Relaxed structures from a DFT study of a Si dangling bond (backed by two O and one Si) near the interface of SiO2 on Si(001) (model 2)

They can include metastable forms and reference structures, such as a clean host or a free molecule. Learned potentials proposed many of the starting structures, and made any amorphous part.

A reaction's end (H7O84Si167, charge -1), relaxed in r2SCAN:
258
Lattice="12.1738 0 0 0 12.1738 0 0.0833 -0.0539 29.9199" pbc="T T T"
H 12.129 8.183 0.052
Si 9.07 6.945 0.193
Si 7.016 10.742 0.532
Si 4.112 5.246 0.665
O 7.855 7.927 0.656
Si 0.93 0.401 0.822
O 8.615 5.568 0.915
H 3.53 1.229 1.119
Si 10.064 3 1.085
O 3.879 6.8 1.051
Si 11.168 7.749 1.082
O 2.046 11.417 1.138
Si 4.915 1.759 1.219
Si 0.028 4.087 1.215
Si 10.905 11.634 1.256
Si 7.32 8.836 1.934
O 2.996 9.096 1.878
Si 6.15 0.049 2.208
Si 8.742 4.586 2.222
Si 1.139 2.327 2.297
Si 4.742 3.756 2.368
Si 3.55 7.646 2.41
Si 2.519 10.558 2.449
Si 9.926 1.144 2.481
Si 12.061 6.061 2.454
Si 10.997 9.646 2.46
Si 6.749 4.265 3.528
Si 5.598 7.992 3.503
Si 7.936 0.651 3.632
Si 9.037 9.178 3.616
Si 4.36 11.488 3.611
Si 2.965 2.996 3.678
Si 1.805 6.667 3.696
Si 10.282 5.45 3.814
Si 0.643 10.213 3.822
Si 11.654 1.803 3.874
Si 6.144 6.117 4.892
Si 3.69 1.155 4.973
Si 7.32 2.469 4.985
Si 2.404 4.831 5.046
Si 9.65 7.34 5.04
Si 4.952 9.706 5.013
Si 8.503 10.982 5.015
Si 0.06 12.096 5.125
Si 10.983 3.648 5.154
Si 1.235 8.421 5.162
Si 5.502 1.816 6.347
Si 4.308 5.466 6.302
Si 1.909 0.55 6.413
Si 9.126 3.021 6.422
Si 7.872 6.69 6.403
Si 11.516 7.876 6.428
Si 3.118 9.08 6.4
Si 6.719 10.346 6.404
Si 10.349 11.525 6.401
Si 0.632 4.259 6.481
Si 6.113 -0.001 7.738
Si 4.901 3.646 7.711
Si 3.703 7.257 7.74
Si 9.756 1.179 7.759
Si 1.269 2.386 7.764
Si 8.521 4.859 7.763
Si 12.163 6.078 7.813
Si 7.298 8.516 7.769
Si 10.955 9.714 7.78
Si 2.502 10.907 7.771
Si 7.94 0.568 9.111
Si 11.607 1.76 9.112
Si 3.088 3.02 9.11
Si 6.709 4.232 9.121
Si 1.86 6.696 9.114
Si 5.486 7.898 9.134
Si 9.128 9.103 9.127
Si 0.643 10.317 9.113
Si 4.312 11.554 9.121
Si 10.343 5.446 9.15
Si 3.69 1.188 10.491
Si 7.31 2.375 10.466
Si 10.974 3.582 10.457
Si 2.469 4.855 10.452
Si 6.125 6.077 10.476
Si 9.752 7.297 10.49
Si 1.261 8.517 10.498
Si 4.895 9.739 10.493
Si 8.549 10.931 10.492
Si 0.046 12.119 10.51
Si 9.148 2.948 11.803
Si 0.635 4.22 11.785
Si 4.301 5.455 11.816
Si 11.585 7.915 11.837
Si 6.72 10.351 11.847
Si 1.887 0.543 11.877
Si 5.506 1.772 11.868
Si 7.937 6.706 11.855
Si 3.073 9.165 11.872
Si 10.388 11.49 11.87
Si 1.285 2.416 13.149
Si 8.53 4.799 13.097
Si 12.157 6.044 13.115
Si 3.729 7.309 13.139
Si 9.732 1.13 13.204
Si 4.923 3.631 13.184
Si 7.384 8.579 13.218
Si 11.025 9.696 13.301
Si 6.055 12.111 13.269
Si 2.472 10.929 13.358
Si 11.623 1.78 14.447
Si 1.839 6.695 14.362
Si 3.119 2.988 14.529
Si 6.767 4.232 14.53
Si 10.31 5.41 14.457
Si 5.551 7.946 14.519
Si 7.894 0.515 14.589
Si 9.187 9.153 14.676
Si 0.632 10.331 14.757
Si 4.305 11.474 14.777
Si 2.569 4.942 15.695
Si 10.993 3.584 15.778
Si 6.398 6.178 15.8
Si 7.377 2.413 15.88
Si 9.449 7.103 15.86
Si 1.217 8.319 15.936
Si 12.172 0.133 16.017
Si 3.715 1.247 16.021
Si 4.946 9.553 16.147
Si 8.527 10.964 16.098
O 7.919 6.616 16.404
Si 0.631 4.456 16.968
Si 4.275 5.967 17.018
Si 11.546 7.282 17.11
Si 10.11 0.263 17.214
Si 9.349 2.592 17.163
Si 5.616 1.876 17.329
Si 3.271 8.181 17.255
Si 1.808 0.884 17.36
Si 6.842 9.998 17.533
O 12.156 5.841 17.6
O 6.163 0.657 18.209
O 5.326 3.206 18.25
H 2.106 11.905 18.245
Si 1.464 2.969 18.547
O 11.427 8.119 18.491
O 9.106 3.382 18.61
Si 4.291 4.36 18.732
O 2.938 8.452 18.836
O 2.876 3.62 19.07
O 9.912 10.148 19.142
Si 5.876 11.416 19.142
O 8.913 7.789 19.302
Si 7.366 8.432 19.324
Si 10.438 11.656 19.381
O 6.33 7.162 19.528
Si 10.284 8.629 19.497
H 5.465 9.941 19.608
O 4.346 11.934 19.6
O 0.467 2.85 19.827
O 11.994 11.706 19.888
O 4.829 5.037 20.101
Si 8.835 3.231 20.206
O 6.936 11.691 20.382
O 7.83 2.003 20.461
Si 2.953 8.429 20.452
O 9.553 0.08 20.596
Si 5.387 6.458 20.65
H 7.363 9.225 20.567
O 2.193 0.22 20.904
O 10.251 2.964 20.936
O 8.164 4.523 20.933
O 10.998 8.661 20.944
Si 3.547 11.486 20.912
Si 8.03 0.488 21.007
O 4.122 7.427 20.998
O 1.49 7.961 20.984
O 3.147 9.924 20.995
Si 0.634 -0.024 21.226
Si 11.819 2.753 21.209
Si 12.221 7.927 21.706
O 12.131 1.305 21.849
O 11.75 6.382 21.774
O 6.272 6.034 21.958
O 4.443 11.752 22.235
O 0.099 3.854 22.287
Si 7.294 4.811 22.281
O 0.605 10.98 22.317
H 7.945 0.454 22.473
O 6.545 3.437 22.744
Si 12.003 5.297 22.927
O 0.091 8.618 23.187
O 8.229 5.221 23.553
Si 12.19 10.192 23.573
O 1.143 5.778 23.717
Si 4.545 0.029 23.763
O 4.937 1.591 23.774
O 10.677 10.725 23.803
O 10.796 5.326 23.989
Si 6.094 2.654 24.088
O 3.104 11.947 24.463
Si 9.41 4.8 24.581
O 5.664 11.399 24.602
O 9.546 3.187 24.718
O 7.319 1.871 24.824
O 8.17 10.658 24.771
O 6.295 8.885 24.948
O 0.933 10.481 24.89
O 3.219 5.21 25.032
O 5.589 6.359 24.964
Si 9.693 11.099 25.026
O 5.483 3.75 25.101
O 9.65 0.543 25.227
Si 1.633 5.396 25.188
Si 6.686 10.405 25.329
Si 8.825 1.927 25.425
Si 4.73 5.101 25.506
Si 2.356 10.976 25.5
O 0.957 3.97 25.612
Si 6.029 7.611 25.883
O 3.292 9.707 25.878
O 9.182 5.472 26.045
O 1.257 6.616 26.195
O 10.264 10.186 26.236
O 2.901 2.429 26.548
O 7.363 7.258 26.727
O 0.437 1.55 26.822
Si 1.371 2.9 26.763
O 4.84 7.915 26.938
O 2.123 11.729 26.911
O 8.769 2.236 27.013
O 6.633 10.547 26.965
H 3.622 2.653 27.146
O 4.718 5.167 27.126
Si 8.268 6.03 27.256
Si 3.709 9.002 27.283
O 11.995 8.501 27.491
Si 1.072 7.429 27.583
Si 11.1 9.872 27.569
Si 0.878 0.224 27.68
O 7.3 4.816 27.747
O 2.404 8.298 27.927
O 11.972 11.21 27.861
O 5.426 2.918 28.073
O 1.156 3.685 28.144
Si 5.768 4.51 28.146
O 5.487 0.297 28.269
O 4.391 10.06 28.32
Si 5.809 10.869 28.349
O 9.271 0.147 28.491
Si 8.872 1.719 28.523
O 9.149 6.588 28.505
O 0.908 6.273 28.729
O 9.984 9.775 28.767
Si 5.857 1.677 29.038
O 1.252 0.742 29.172
O 7.452 1.823 29.286
Si 1.312 4.785 29.295
O 9.877 2.638 29.394
O 5.499 5.118 29.612
Si 9.379 11.09 29.582
O 2.883 4.729 29.751

A reaction's end (H7O84Si167, charge -1), relaxed in r2SCAN:
258
Lattice="12.1738 0 0 0 12.1738 0 0.0833 -0.0539 29.9199" pbc="T T T"
H 12.125 8.177 0.054
Si 9.073 6.942 0.207
Si 7.03 10.739 0.534
Si 4.103 5.24 0.664
O 7.854 7.924 0.659
Si 0.932 0.405 0.82
O 8.609 5.566 0.924
H 3.525 1.226 1.117
Si 10.062 3.004 1.105
O 3.855 6.792 1.051
Si 11.167 7.752 1.09
O 2.045 11.419 1.137
Si 4.911 1.753 1.22
Si 0.023 4.093 1.225
Si 10.91 11.638 1.264
Si 7.317 8.836 1.936
O 2.986 9.097 1.877
Si 6.148 0.046 2.208
Si 8.734 4.59 2.236
Si 1.134 2.331 2.3
Si 4.736 3.754 2.366
Si 3.539 7.647 2.408
Si 9.921 1.143 2.488
Si 12.056 6.067 2.463
Si 10.995 9.65 2.466
Si 2.514 10.561 2.45
Si 6.735 4.274 3.531
Si 5.586 7.998 3.499
Si 7.926 0.658 3.635
Si 9.03 9.186 3.617
Si 4.353 11.493 3.611
Si 2.957 3.004 3.679
Si 1.797 6.677 3.702
Si 10.273 5.461 3.82
Si 0.638 10.222 3.826
Si 11.648 1.811 3.877
Si 6.128 6.127 4.893
Si 3.678 1.162 4.973
Si 7.305 2.479 4.985
Si 2.392 4.84 5.048
Si 9.638 7.351 5.043
Si 4.939 9.712 5.012
Si 8.49 10.991 5.015
Si 0.05 12.105 5.129
Si 10.971 3.657 5.156
Si 1.224 8.431 5.166
Si 5.486 1.832 6.347
Si 4.29 5.483 6.306
Si 1.896 0.565 6.417
Si 9.107 3.038 6.42
Si 7.854 6.706 6.401
Si 11.501 7.892 6.429
Si 3.104 9.095 6.402
Si 6.703 10.361 6.403
Si 10.334 11.541 6.4
Si 0.616 4.274 6.482
Si 6.095 0.015 7.737
Si 4.882 3.663 7.712
Si 3.681 7.275 7.745
Si 9.733 1.198 7.753
Si 1.25 2.403 7.766
Si 8.5 4.877 7.761
Si 12.143 6.095 7.812
Si 7.279 8.533 7.767
Si 10.937 9.732 7.779
Si 2.485 10.922 7.773
Si 7.92 0.59 9.109
Si 11.578 1.785 9.105
Si 3.068 3.045 9.11
Si 6.688 4.255 9.121
Si 10.319 5.472 9.148
Si 1.831 6.72 9.119
Si 5.465 7.922 9.133
Si 9.108 9.126 9.122
Si 0.621 10.338 9.111
Si 4.293 11.576 9.12
Si 3.666 1.212 10.486
Si 7.29 2.399 10.463
Si 10.947 3.609 10.451
Si 2.445 4.881 10.454
Si 6.103 6.104 10.475
Si 9.726 7.325 10.489
Si 1.226 8.541 10.505
Si 4.872 9.763 10.493
Si 8.523 10.951 10.488
Si 12.187 12.144 10.496
Si 9.123 2.98 11.803
Si 0.603 4.252 11.78
Si 4.277 5.493 11.814
Si 6.696 10.376 11.847
Si 1.848 0.576 11.856
Si 5.485 1.796 11.861
Si 7.91 6.746 11.854
Si 11.544 7.947 11.852
Si 3.043 9.193 11.865
Si 10.361 11.511 11.861
Si 1.25 2.446 13.138
Si 8.51 4.844 13.09
Si 12.128 6.071 13.119
Si 3.706 7.348 13.144
Si 9.709 1.152 13.188
Si 4.907 3.664 13.168
Si 7.349 8.611 13.232
Si 10.966 9.729 13.32
Si 2.42 10.964 13.327
Si 6.029 12.138 13.264
Si 11.592 1.797 14.44
Si 1.813 6.733 14.358
Si 3.091 3.037 14.498
Si 6.742 4.292 14.515
Si 10.283 5.446 14.466
Si 5.513 7.996 14.538
Si 7.882 0.534 14.579
Si 9.126 9.195 14.718
Si 0.594 10.354 14.746
Si 4.248 11.495 14.733
Si 2.558 4.984 15.684
Si 7.404 2.465 15.822
Si 10.965 3.602 15.768
Si 6.366 6.223 15.815
Si 9.416 7.136 15.882
Si 1.171 8.35 15.934
Si 12.132 0.143 16.011
Si 3.675 1.273 15.953
Si 4.896 9.629 16.147
Si 8.422 11.007 16.158
O 7.897 6.619 16.409
Si 0.619 4.472 16.927
Si 4.241 6.037 17.029
Si 11.521 7.293 17.126
Si 10.076 0.265 17.24
Si 5.588 1.98 17.18
Si 9.344 2.602 17.18
Si 1.792 0.898 17.322
Si 3.209 8.226 17.262
O 12.137 5.842 17.575
Si 6.801 9.883 17.585
O 5.307 3.318 18.066
O 6.125 0.855 18.208
H 2.143 11.935 18.211
Si 1.457 2.98 18.488
O 11.459 8.086 18.534
O 9.116 3.375 18.639
Si 4.267 4.389 18.693
O 2.851 8.428 18.863
O 2.881 3.596 19.015
Si 6.03 11.604 18.976
O 9.961 10.114 19.138
H 5.004 9.156 19.231
Si 10.476 11.624 19.393
O 9.018 7.71 19.53
O 6.496 6.943 19.633
Si 10.351 8.615 19.569
O 4.498 11.545 19.568
Si 7.456 8.336 19.74
O 0.47 2.892 19.776
H 5.388 9.148 19.877
O 12.042 11.683 19.873
O 4.857 4.897 20.108
Si 8.886 3.195 20.236
O 7.006 11.692 20.28
O 7.89 1.956 20.489
Si 2.971 8.301 20.478
O 9.615 0.016 20.649
Si 5.435 6.301 20.673
O 2.301 0.061 20.8
O 10.303 2.876 20.945
O 4.146 7.272 20.942
Si 3.641 11.314 20.91
Si 8.091 0.439 21.018
O 8.228 4.473 20.996
O 11.128 8.739 20.979
O 1.536 7.835 21.063
O 3.238 9.765 21.099
Si 11.885 2.74 21.183
Si 0.733 12.105 21.185
O 0.14 1.307 21.792
O 11.691 6.399 21.84
Si 0.088 7.91 21.769
O 6.233 5.877 22.036
O 4.52 11.712 22.207
O 0.127 3.859 22.257
Si 7.336 4.729 22.336
O 0.67 10.981 22.325
H 7.926 0.346 22.472
O 6.651 3.32 22.784
Si 12.005 5.277 22.942
O 0.156 8.622 23.238
O 8.249 5.194 23.602
Si 12.235 10.203 23.582
Si 4.586 -0.022 23.747
O 1.153 5.766 23.717
O 4.96 1.542 23.775
O 10.717 10.733 23.8
O 10.826 5.251 24.032
Si 6.124 2.586 24.122
O 3.14 11.895 24.431
Si 9.429 4.752 24.619
O 5.7 11.353 24.59
O 9.534 3.136 24.729
O 8.207 10.623 24.766
O 7.316 1.79 24.897
O 0.954 10.502 24.912
O 3.245 5.191 25.01
O 5.619 6.328 24.968
O 6.332 8.851 24.953
Si 9.727 11.071 25.029
O 5.5 3.715 25.089
Si 1.661 5.381 25.183
O 9.673 0.508 25.264
Si 6.724 10.37 25.329
Si 8.834 1.881 25.463
Si 4.753 5.07 25.496
Si 2.39 10.966 25.506
O 0.986 3.956 25.609
Si 6.058 7.578 25.887
O 3.312 9.688 25.886
O 9.215 5.423 26.085
O 1.295 6.597 26.198
O 10.298 10.147 26.229
O 2.922 2.433 26.581
O 7.392 7.227 26.73
O 0.462 1.535 26.811
Si 1.385 2.892 26.771
O 4.867 7.891 26.937
O 2.17 11.737 26.91
O 8.792 2.228 27.04
O 6.663 10.532 26.963
O 4.731 5.136 27.116
H 3.636 2.658 27.187
Si 8.29 6.003 27.277
Si 3.737 8.979 27.287
O 12.027 8.485 27.494
Si 1.1 7.413 27.585
Si 11.132 9.855 27.569
Si 0.909 0.215 27.673
O 7.311 4.798 27.771
O 12.009 11.194 27.845
O 2.434 8.275 27.935
O 5.44 2.904 28.084
O 1.133 3.676 28.147
Si 5.774 4.497 28.154
O 5.505 0.282 28.266
O 4.422 10.039 28.319
Si 5.836 10.855 28.347
O 9.292 0.139 28.501
Si 8.884 1.708 28.548
O 9.165 6.576 28.521
O 0.917 6.264 28.733
O 10.015 9.771 28.768
Si 5.867 1.659 29.045
O 1.262 0.738 29.169
O 7.461 1.8 29.305
Si 1.307 4.773 29.299
O 9.881 2.637 29.415
O 5.489 5.12 29.61
Si 9.399 11.079 29.587
O 2.881 4.707 29.745

A reaction's end (H7O84Si167, charge -1), relaxed in HSE06:
258
Lattice="12.1738 0 0 0 12.1738 0 0.0833 -0.0539 29.9199" pbc="T T T"
H 12.105 8.163 0.07
Si 9.05 6.936 0.217
Si 7.018 10.736 0.549
Si 4.112 5.25 0.684
O 7.839 7.914 0.688
Si 0.929 0.395 0.844
O 8.61 5.56 0.942
Si 10.056 2.997 1.108
O 3.907 6.801 1.085
Si 11.149 7.74 1.104
H 3.53 1.223 1.172
Si 4.918 1.752 1.247
Si 0.016 4.087 1.236
O 2.047 11.421 1.169
Si 10.908 11.628 1.284
O 2.998 9.094 1.902
Si 7.316 8.836 1.957
Si 6.157 0.043 2.227
Si 8.743 4.583 2.249
Si 1.135 2.329 2.308
Si 4.747 3.755 2.382
Si 3.555 7.649 2.433
Si 9.929 1.14 2.501
Si 12.053 6.06 2.476
Si 10.997 9.638 2.482
Si 2.521 10.555 2.47
Si 6.749 4.263 3.546
Si 5.599 7.999 3.526
Si 7.938 0.649 3.648
Si 9.035 9.178 3.632
Si 4.365 11.486 3.625
Si 2.966 2.996 3.684
Si 1.803 6.667 3.707
Si 10.28 5.45 3.835
Si 0.644 10.208 3.837
Si 11.656 1.805 3.886
Si 6.146 6.118 4.903
Si 3.692 1.155 4.977
Si 7.321 2.467 4.997
Si 4.954 9.71 5.03
Si 8.504 10.984 5.028
Si 2.404 4.829 5.051
Si 9.649 7.342 5.053
Si 0.061 12.095 5.133
Si 10.985 3.647 5.166
Si 1.236 8.418 5.174
Si 4.308 5.466 6.305
Si 1.911 0.55 6.415
Si 5.502 1.817 6.352
Si 9.128 3.02 6.429
Si 7.872 6.691 6.412
Si 11.516 7.876 6.435
Si 3.119 9.081 6.407
Si 6.721 10.348 6.415
Si 10.351 11.525 6.407
Si 0.634 4.261 6.487
Si 6.114 0.001 7.741
Si 4.901 3.647 7.712
Si 3.705 7.256 7.741
Si 9.758 1.18 7.761
Si 1.272 2.386 7.764
Si 8.522 4.859 7.765
Si 12.164 6.079 7.815
Si 7.298 8.517 7.773
Si 10.957 9.715 7.783
Si 2.502 10.909 7.772
Si 7.942 0.569 9.108
Si 11.61 1.761 9.109
Si 3.09 3.022 9.107
Si 6.709 4.232 9.119
Si 10.345 5.447 9.149
Si 1.861 6.698 9.111
Si 5.486 7.899 9.132
Si 9.13 9.104 9.126
Si 0.644 10.318 9.111
Si 4.312 11.557 9.118
Si 10.976 3.583 10.449
Si 2.471 4.858 10.445
Si 3.691 1.19 10.485
Si 7.311 2.375 10.458
Si 6.127 6.079 10.469
Si 9.753 7.299 10.485
Si 1.264 8.519 10.492
Si 4.895 9.741 10.485
Si 8.551 10.933 10.486
Si 0.048 12.121 10.504
Si 9.15 2.947 11.789
Si 0.637 4.224 11.773
Si 4.303 5.459 11.806
Si 7.938 6.708 11.845
Si 11.587 7.918 11.828
Si 6.72 10.355 11.833
Si 1.889 0.545 11.867
Si 5.508 1.772 11.858
Si 3.075 9.169 11.862
Si 10.391 11.49 11.859
Si 1.286 2.42 13.132
Si 8.531 4.797 13.078
Si 12.158 6.046 13.101
Si 3.731 7.314 13.125
Si 9.735 1.131 13.188
Si 4.927 3.635 13.167
Si 7.384 8.584 13.199
Si 11.031 9.7 13.287
Si 2.474 10.931 13.344
Si 6.055 12.111 13.255
Si 1.84 6.703 14.343
Si 11.624 1.781 14.426
Si 10.311 5.405 14.436
Si 3.121 2.994 14.504
Si 6.771 4.23 14.511
Si 5.554 7.954 14.499
Si 7.899 0.513 14.567
Si 9.187 9.156 14.65
Si 0.637 10.334 14.743
Si 4.306 11.475 14.761
Si 2.573 4.949 15.666
Si 10.994 3.581 15.758
Si 6.404 6.183 15.768
Si 9.449 7.105 15.824
Si 7.381 2.407 15.858
Si 1.218 8.322 15.921
Si 12.18 0.14 15.993
Si 3.714 1.254 15.991
Si 4.949 9.557 16.13
Si 8.53 10.965 16.072
O 7.923 6.621 16.368
Si 0.635 4.462 16.935
Si 4.282 5.979 16.978
Si 9.349 2.585 17.14
Si 11.539 7.282 17.078
Si 10.117 0.261 17.18
Si 3.274 8.182 17.233
Si 1.81 0.908 17.336
Si 5.611 1.882 17.298
Si 6.842 10.017 17.517
O 12.147 5.84 17.553
O 6.131 0.67 18.196
O 5.331 3.227 18.192
H 2.117 11.94 18.229
Si 1.477 2.995 18.521
O 11.41 8.097 18.466
O 9.098 3.361 18.591
Si 4.306 4.378 18.692
O 2.948 8.428 18.819
O 2.893 3.642 19.026
O 9.953 10.149 19.108
Si 5.881 11.428 19.124
O 8.9 7.816 19.294
Si 7.357 8.466 19.321
Si 10.457 11.661 19.348
O 6.331 7.191 19.531
Si 10.285 8.627 19.477
H 5.493 9.93 19.569
O 4.355 11.914 19.611
O 0.502 2.893 19.816
O 12.008 11.738 19.859
O 4.852 5.045 20.059
Si 8.851 3.226 20.19
Si 2.956 8.408 20.434
O 6.945 11.699 20.357
O 7.855 2 20.472
O 9.563 0.073 20.558
Si 5.397 6.457 20.634
H 7.367 9.263 20.562
O 2.204 0.193 20.905
O 10.28 2.973 20.893
O 8.182 4.512 20.929
O 11.003 8.646 20.918
Si 3.556 11.46 20.916
Si 8.049 0.477 20.988
O 4.118 7.404 20.988
O 1.49 7.952 20.966
O 3.16 9.899 20.98
Si 0.639 -0.011 21.206
Si 11.842 2.778 21.186
Si 12.224 7.93 21.693
O 12.161 1.331 21.818
O 11.754 6.39 21.792
O 6.282 6.02 21.936
O 4.437 11.715 22.248
O 0.092 3.868 22.284
Si 7.303 4.802 22.269
O 0.562 11.002 22.299
H 7.974 0.416 22.453
O 6.548 3.435 22.736
Si 11.995 5.302 22.939
O 0.096 8.637 23.163
O 8.23 5.208 23.548
Si 12.186 10.204 23.561
O 1.128 5.77 23.743
Si 4.557 0.013 23.766
O 4.96 1.57 23.751
O 10.673 10.718 23.824
O 10.785 5.325 23.996
Si 6.091 2.654 24.075
O 3.125 11.951 24.483
Si 9.4 4.804 24.592
O 5.677 11.387 24.605
O 7.317 1.895 24.831
O 9.544 3.196 24.755
O 8.173 10.641 24.802
O 0.946 10.494 24.863
O 5.577 6.355 24.97
O 6.295 8.876 24.97
Si 9.691 11.099 25.043
O 5.446 3.744 25.07
O 3.201 5.224 25.058
O 9.633 0.544 25.225
Si 1.617 5.399 25.214
Si 6.685 10.395 25.348
Si 8.819 1.93 25.441
Si 4.717 5.096 25.504
Si 2.353 10.985 25.503
O 0.948 3.976 25.649
Si 6.012 7.601 25.896
O 3.274 9.715 25.901
O 9.159 5.487 26.05
O 1.233 6.619 26.214
O 10.27 10.204 26.259
O 2.881 2.42 26.569
Si 1.36 2.903 26.795
O 7.333 7.244 26.754
O 0.421 1.561 26.866
O 4.814 7.907 26.936
O 2.098 11.74 26.906
O 8.763 2.213 27.032
O 6.618 10.548 26.98
O 4.724 5.145 27.122
H 3.608 2.639 27.158
Si 8.25 6.024 27.273
Si 3.696 8.999 27.295
O 11.989 8.508 27.515
Si 1.058 7.432 27.601
Si 11.097 9.879 27.593
Si 0.87 0.227 27.702
O 7.293 4.802 27.761
O 2.393 8.294 27.939
O 11.971 11.211 27.891
O 5.414 2.905 28.096
O 1.17 3.691 28.176
Si 5.761 4.495 28.154
O 5.466 0.282 28.301
O 4.391 10.04 28.337
Si 5.802 10.859 28.368
O 9.277 0.151 28.532
Si 8.862 1.714 28.546
O 9.122 6.579 28.529
O 0.895 6.277 28.745
O 9.982 9.781 28.788
Si 5.843 1.664 29.058
O 1.255 0.728 29.195
O 7.437 1.804 29.296
Si 1.301 4.795 29.321
O 9.85 2.644 29.421
O 5.479 5.109 29.612
Si 9.381 11.09 29.611
O 2.861 4.754 29.802
